Relaxed structures from a DFT study of Si substituting for Ti at the metastable form of the coincidence interface of C54 TiSi2(001) with N-terminated TiN(111)

They can include metastable forms and reference structures, such as a clean host or a free molecule. Learned potentials proposed many of the starting structures, and made any amorphous part.

A slab (N76Si81Ti96), relaxed in r2SCAN with the first 59 atoms held:
253
Lattice="11.873 4.1324 0 2.3153 12.3972 0 0 0 33.23" pbc="T T F"
Ti 6.681 12.847 12.448
Ti 1.513 0.639 12.522
Ti 5.979 2.877 12.541
Ti 7.616 5.262 12.514
Ti 4.733 5.464 12.549
Ti 12.098 7.407 12.549
Ti 9.21 7.651 12.517
Ti 6.356 7.856 12.505
Ti 3.435 8.077 12.505
Ti 7.928 10.238 12.548
Ti 5.11 10.427 12.481
Ti 3.102 3.053 12.57
Ti 10.534 5.026 12.566
Ti 1.791 5.681 12.616
Ti 10.799 10.035 12.579
Ti 2.23 10.663 12.608
Ti 12.423 12.433 12.615
Ti 9.538 12.677 12.582
Ti 11.206 15.053 12.567
N 4.486 2.087 13.59
N 1.609 2.26 13.645
N 10.602 6.675 13.614
N 7.726 6.929 13.596
N 1.984 7.333 13.628
N 6.113 4.529 13.705
N 6.452 9.472 13.668
N 5.291 12.108 13.702
N 9.004 4.4 13.827
N 9.258 9.31 13.815
N 3.703 9.65 13.781
N 10.833 11.763 13.75
N 7.948 11.984 13.769
N 2.391 12.278 13.806
N 9.711 14.342 13.759
N 12.093 9.033 13.856
N 12.606 14.183 13.867
N 3.217 4.712 14.22
N 4.814 7.095 14.188
Si 4.128 8.533 15.147
Ti 4.155 11.219 15.131
Si 6.618 12.36 15.052
Ti 9.077 11.016 15.167
Si 8.97 5.514 15.3
Ti 6.744 7.011 15.324
Ti 11.276 15.274 15.314
Si 1.839 1.852 15.378
Ti 4.311 2.91 15.352
Si 6.627 4.293 15.409
Si 4.253 5.746 15.351
Ti 11.431 7.12 15.373
Si 9.136 8.355 15.383
Si 6.536 9.832 15.397
Si 11.361 12.067 15.446
Si 13.204 13.62 15.448
Si 9.004 14.188 15.393
Si 11.645 4.557 15.455
Ti 1.834 7.019 15.526
Si 11.561 9.672 15.485
Si 1.997 4.238 15.583
N 4.492 2.131 6.512
N 1.605 2.35 6.52
N 8.991 4.295 6.523
N 6.106 4.516 6.523
N 3.221 4.738 6.53
N 10.604 6.694 6.522
N 7.722 6.906 6.512
N 4.834 7.121 6.518
N 1.953 7.342 6.543
N 12.217 9.093 6.538
N 9.342 9.304 6.518
N 6.455 9.517 6.503
N 3.565 9.732 6.517
N 10.959 11.694 6.539
N 8.079 11.915 6.509
N 5.188 12.133 6.5
N 2.306 12.348 6.519
N 12.568 14.083 6.536
N 9.697 14.304 6.526
Ti 2.987 1.401 7.331
Ti 11.981 5.747 7.349
Ti 9.1 5.964 7.343
Ti 6.217 6.186 7.342
Ti 7.836 8.576 7.332
Ti 4.95 8.792 7.333
Ti 9.45 10.969 7.347
Ti 6.569 11.188 7.318
Ti 3.688 11.401 7.332
Ti 8.185 13.583 7.337
Ti 7.483 3.575 7.351
Ti 4.6 3.794 7.351
Ti 1.72 4.011 7.361
Ti 3.333 6.402 7.363
Ti 10.716 8.356 7.354
Ti 2.071 9.008 7.37
Ti 12.329 10.751 7.383
Ti 11.066 13.358 7.368
Ti 12.681 15.75 7.355
N 1.493 0.676 8.874
N 5.997 2.849 8.876
N 3.105 3.077 8.881
N 10.494 5.024 8.886
N 7.62 5.236 8.879
N 4.72 5.457 8.894
N 1.838 5.677 8.906
N 12.101 7.426 8.885
N 9.221 7.636 8.881
N 6.334 7.842 8.867
N 3.452 8.063 8.886
N 10.834 10.031 8.911
N 7.962 10.245 8.867
N 5.069 10.464 8.858
N 2.19 10.673 8.89
N 12.447 12.419 8.912
N 9.579 12.639 8.891
N 6.692 12.862 8.865
N 11.199 15.027 8.9
Ti 4.495 2.158 10.019
Ti 1.605 2.348 10.042
Ti 9 4.295 10.035
Ti 10.609 6.686 10.038
Ti 7.711 6.893 10.024
Ti 4.83 7.116 10.023
Ti 9.338 9.3 10.03
Ti 6.451 9.513 10.017
Ti 3.571 9.724 10.036
Ti 8.079 11.912 10.008
Ti 5.183 12.124 9.986
Ti 9.697 14.315 10.037
Ti 6.108 4.52 10.07
Ti 3.227 4.74 10.069
Ti 1.955 7.325 10.096
Ti 12.222 9.088 10.064
Ti 10.96 11.697 10.091
Ti 2.311 12.333 10.059
Ti 12.584 14.076 10.069
N 6.578 11.177 11.229
N 2.993 1.411 11.26
N 7.504 3.576 11.299
N 4.599 3.806 11.309
N 1.727 4.014 11.32
N 12.001 5.738 11.29
N 9.12 5.966 11.294
N 6.206 6.177 11.291
N 3.331 6.391 11.327
N 10.718 8.375 11.299
N 7.827 8.576 11.268
N 4.96 8.772 11.256
N 2.068 9.005 11.328
N 9.432 10.984 11.323
N 3.706 11.385 11.295
N 11.063 13.375 11.332
N 8.192 13.595 11.264
N 12.706 15.745 11.328
N 12.322 10.753 11.353
Ti 3.024 9.07 17.392
Ti 7.819 9.076 17.428
Si 7.785 11.813 17.411
Ti 10.166 13.195 17.429
Ti 5.478 13.252 17.382
Si 7.788 3.538 17.535
Ti 5.463 4.991 17.475
Ti 10.213 4.953 17.466
Si 7.916 6.377 17.542
Si 5.425 7.731 17.477
Si 10.209 10.422 17.534
Si 5.457 10.583 17.479
Si 3.005 11.792 17.482
Si 12.575 14.672 17.524
Si 5.506 2.245 17.571
Si 0.788 2.26 17.627
Si 3.118 3.592 17.594
Si 3.149 6.333 17.56
Si 10.185 7.661 17.587
Ti 12.627 9.087 17.65
Si 12.507 11.759 17.696
Si 3.126 2.193 19.643
Si 5.437 3.577 19.647
Si 10.181 3.576 19.65
Si 5.506 6.382 19.605
Si 3.024 7.732 19.625
Si 7.828 7.709 19.619
Ti 5.443 9.116 19.605
Si 3.114 10.482 19.61
Si 7.858 10.495 19.582
Si 10.157 11.812 19.637
Si 5.382 11.857 19.603
Ti 7.804 13.207 19.631
Si 10.225 14.589 19.633
Ti 0.732 0.797 19.689
Si 0.69 3.545 19.737
Ti 7.85 4.947 19.65
Ti 3.098 4.975 19.704
Si 10.264 6.325 19.666
Ti 10.218 9.082 19.703
Ti 12.559 13.246 19.686
Si 12.615 10.481 19.762
Si 6.61 5.659 21.736
Ti 4.261 7.015 21.712
Si 6.686 8.411 21.718
Ti 6.627 11.171 21.733
Si 4.269 1.537 21.779
Ti 1.933 2.894 21.811
Ti 6.683 2.905 21.754
Si 9.074 4.239 21.765
Si 4.321 4.263 21.822
Ti 9.03 7.023 21.771
Si 1.915 8.421 21.829
Si 4.252 9.818 21.77
Si 8.958 9.812 21.786
Ti 11.347 11.14 21.84
Si 9.049 12.534 21.767
Si 11.328 13.869 21.847
Ti 13.759 15.29 21.75
Si 1.877 5.624 21.868
Si 11.396 5.638 21.855
Si 11.39 8.406 21.885
Si 4.291 12.564 21.857
Si 4.364 8.379 23.736
Si 4.4 5.695 23.843
Si 6.771 9.747 23.825
Si 1.955 1.562 23.947
Si 11.362 4.23 23.889
Si 1.802 4.286 23.945
Si 6.708 4.349 23.876
Si 8.981 5.58 23.861
Ti 6.676 7.055 23.935
Si 8.884 8.47 23.852
Si 6.676 12.582 23.889
Si 8.811 13.906 23.851
Si 13.697 13.999 23.887
Ti 4.293 2.934 24.049
Ti 1.986 7.06 24.029
Si 11.578 9.686 24.009
Ti 4.331 11.159 24.034
Si 11.571 12.402 23.962
Ti 11.367 15.237 24.017
Ti 11.301 6.997 24.068
Ti 8.974 11.156 24.062
Si 3.073 5.138 25.714
Si 3.223 9 25.667
Si 10.081 13.136 25.701
Si 0.711 0.725 25.843
Si 5.652 8.774 25.805
Si 10.082 9.155 25.757
Si 6.526 2.939 25.879
Ti 5.641 5.261 25.944
Si 8.885 7.028 25.859
Si 6.649 11.033 25.875
Ti 10.037 4.755 25.976
Ti 5.526 13.31 26.016
Ti 12.624 13.307 26.008
Si 4.247 3.228 26.724
Si 11.056 15.084 26.786

A slab (N76Si80Ti97, net moment 1.7 μB), relaxed in r2SCAN with the first 59 atoms held:
253
Lattice="11.873 4.1324 0 2.3153 12.3972 0 0 0 33.23" pbc="T T F"
Ti 6.681 12.847 12.448
Ti 1.513 0.639 12.522
Ti 5.979 2.877 12.541
Ti 7.616 5.262 12.514
Ti 4.733 5.464 12.549
Ti 12.098 7.407 12.549
Ti 9.21 7.651 12.517
Ti 6.356 7.856 12.505
Ti 3.435 8.077 12.505
Ti 7.928 10.238 12.548
Ti 5.11 10.427 12.481
Ti 3.102 3.053 12.57
Ti 10.534 5.026 12.566
Ti 1.791 5.681 12.616
Ti 10.799 10.035 12.579
Ti 2.23 10.663 12.608
Ti 12.423 12.433 12.615
Ti 9.538 12.677 12.582
Ti 11.206 15.053 12.567
N 4.486 2.087 13.59
N 1.609 2.26 13.645
N 10.602 6.675 13.614
N 7.726 6.929 13.596
N 1.984 7.333 13.628
N 6.113 4.529 13.705
N 6.452 9.472 13.668
N 5.291 12.108 13.702
N 9.004 4.4 13.827
N 9.258 9.31 13.815
N 3.703 9.65 13.781
N 10.833 11.763 13.75
N 7.948 11.984 13.769
N 2.391 12.278 13.806
N 9.711 14.342 13.759
N 12.093 9.033 13.856
N 12.606 14.183 13.867
N 3.217 4.712 14.22
N 4.814 7.095 14.188
Si 4.128 8.533 15.147
Ti 4.155 11.219 15.131
Si 6.618 12.36 15.052
Ti 9.077 11.016 15.167
Si 8.97 5.514 15.3
Ti 6.744 7.011 15.324
Ti 11.276 15.274 15.314
Si 1.839 1.852 15.378
Ti 4.311 2.91 15.352
Si 6.627 4.293 15.409
Si 4.253 5.746 15.351
Ti 11.431 7.12 15.373
Si 9.136 8.355 15.383
Si 6.536 9.832 15.397
Si 11.361 12.067 15.446
Si 13.204 13.62 15.448
Si 9.004 14.188 15.393
Si 11.645 4.557 15.455
Ti 1.834 7.019 15.526
Si 11.561 9.672 15.485
Si 1.997 4.238 15.583
N 4.492 2.131 6.512
N 1.606 2.35 6.52
N 8.991 4.295 6.523
N 6.107 4.516 6.523
N 3.222 4.738 6.53
N 10.604 6.695 6.522
N 7.722 6.907 6.512
N 4.834 7.121 6.518
N 1.954 7.342 6.543
N 12.217 9.093 6.538
N 9.342 9.304 6.518
N 6.456 9.517 6.503
N 3.566 9.732 6.517
N 10.96 11.694 6.539
N 8.079 11.915 6.509
N 5.188 12.133 6.5
N 2.307 12.348 6.519
N 12.568 14.083 6.536
N 9.697 14.304 6.526
Ti 2.987 1.401 7.331
Ti 11.981 5.747 7.349
Ti 9.1 5.964 7.343
Ti 6.218 6.186 7.342
Ti 7.836 8.576 7.332
Ti 4.951 8.792 7.333
Ti 9.45 10.969 7.347
Ti 6.569 11.188 7.317
Ti 3.688 11.401 7.332
Ti 8.185 13.583 7.337
Ti 7.484 3.576 7.351
Ti 4.6 3.795 7.351
Ti 1.721 4.011 7.361
Ti 3.334 6.402 7.364
Ti 10.717 8.356 7.354
Ti 2.071 9.008 7.37
Ti 12.33 10.752 7.383
Ti 11.067 13.358 7.368
Ti 12.682 15.75 7.355
N 1.493 0.676 8.874
N 5.998 2.849 8.876
N 3.106 3.077 8.881
N 10.495 5.024 8.886
N 7.62 5.236 8.879
N 4.721 5.457 8.894
N 1.838 5.677 8.906
N 12.101 7.426 8.885
N 9.222 7.637 8.881
N 6.335 7.842 8.867
N 3.453 8.063 8.886
N 10.834 10.031 8.911
N 7.962 10.245 8.868
N 5.069 10.464 8.858
N 2.19 10.673 8.89
N 12.447 12.419 8.912
N 9.58 12.639 8.891
N 6.693 12.863 8.865
N 11.199 15.027 8.9
Ti 4.495 2.158 10.019
Ti 1.605 2.348 10.042
Ti 9 4.295 10.035
Ti 10.61 6.686 10.038
Ti 7.712 6.892 10.024
Ti 4.83 7.116 10.024
Ti 9.339 9.3 10.03
Ti 6.451 9.513 10.016
Ti 3.571 9.724 10.036
Ti 8.079 11.912 10.008
Ti 5.183 12.124 9.986
Ti 9.698 14.315 10.037
Ti 6.108 4.52 10.07
Ti 3.227 4.74 10.069
Ti 1.956 7.326 10.096
Ti 12.222 9.088 10.064
Ti 10.96 11.697 10.091
Ti 2.311 12.333 10.059
Ti 12.584 14.076 10.069
N 6.578 11.177 11.229
N 2.993 1.411 11.26
N 7.504 3.576 11.299
N 4.599 3.806 11.309
N 1.727 4.014 11.32
N 12.001 5.738 11.29
N 9.12 5.966 11.294
N 6.207 6.178 11.291
N 3.331 6.391 11.327
N 10.719 8.376 11.299
N 7.827 8.576 11.268
N 4.96 8.772 11.256
N 2.068 9.005 11.328
N 9.433 10.984 11.323
N 3.706 11.385 11.295
N 11.063 13.375 11.332
N 8.193 13.595 11.264
N 12.706 15.745 11.328
N 12.322 10.753 11.353
Ti 3.024 9.072 17.39
Ti 7.819 9.077 17.425
Si 7.785 11.818 17.413
Ti 10.168 13.2 17.432
Ti 5.477 13.254 17.38
Si 7.785 3.538 17.542
Ti 5.46 4.988 17.476
Ti 10.213 4.951 17.465
Si 7.913 6.371 17.54
Si 5.428 7.723 17.48
Si 10.206 10.433 17.537
Si 5.455 10.586 17.475
Si 3.003 11.795 17.481
Si 12.574 14.673 17.527
Si 5.508 2.243 17.577
Si 0.789 2.259 17.624
Si 3.117 3.59 17.596
Si 3.148 6.331 17.559
Si 10.187 7.659 17.583
Ti 12.628 9.086 17.649
Si 12.509 11.763 17.696
Si 3.134 2.191 19.647
Si 5.515 6.377 19.605
Si 3.022 7.735 19.617
Si 7.825 7.708 19.609
Ti 5.438 9.121 19.595
Si 3.104 10.486 19.609
Si 7.858 10.497 19.574
Si 10.154 11.818 19.639
Si 5.379 11.861 19.596
Ti 7.805 13.205 19.645
Si 10.219 14.595 19.649
Ti 0.73 0.798 19.689
Si 0.694 3.541 19.735
Si 5.445 3.572 19.658
Si 10.175 3.577 19.656
Ti 7.849 4.95 19.662
Ti 3.101 4.975 19.704
Si 10.268 6.322 19.66
Ti 10.218 9.079 19.696
Ti 12.552 13.249 19.689
Si 12.608 10.482 19.756
Ti 4.264 7.024 21.698
Ti 9.036 7.032 21.75
Si 6.682 8.422 21.696
Ti 6.62 11.166 21.715
Si 4.287 1.536 21.791
Ti 1.942 2.903 21.818
Ti 6.678 2.9 21.787
Si 9.062 4.231 21.778
Si 4.324 4.265 21.825
Si 6.609 5.631 21.762
Si 1.91 8.422 21.826
Si 4.241 9.822 21.756
Si 8.958 9.805 21.777
Ti 11.346 11.142 21.831
Si 4.282 12.559 21.85
Si 9.055 12.551 21.801
Ti 13.753 15.293 21.759
Si 1.875 5.641 21.855
Si 11.399 5.638 21.858
Si 11.393 8.406 21.874
Si 11.323 13.871 21.867
Si 4.375 8.39 23.713
Si 9.003 5.618 23.837
Si 4.395 5.7 23.817
Si 8.873 8.459 23.837
Si 6.756 9.753 23.82
Si 1.948 1.553 23.939
Si 11.361 4.232 23.905
Si 1.768 4.333 23.912
Ti 6.674 7.077 23.887
Si 6.643 12.519 23.866
Si 8.754 13.846 23.917
Si 13.7 13.985 23.894
Ti 4.25 2.957 24.043
Si 6.777 4.396 23.962
Ti 1.974 7.066 24.024
Si 11.519 9.691 23.992
Ti 4.304 11.166 24.029
Si 11.549 12.423 23.965
Ti 11.361 15.24 24.046
Ti 11.296 6.999 24.066
Ti 8.979 11.12 24.059
Si 3.007 5.205 25.707
Si 3.283 9.009 25.663
Si 10.127 13.124 25.729
Si 0.707 0.811 25.836
Si 8.748 6.995 25.846
Si 5.697 8.693 25.802
Si 10.066 9.085 25.759
Si 6.579 10.991 25.886
Ti 6.484 2.936 25.996
Ti 9.997 4.732 25.977
Ti 5.628 5.4 25.955
Ti 12.72 13.201 26.023
Ti 5.587 13.355 25.994
Si 4.099 3.36 26.718
Si 11.172 14.977 26.829
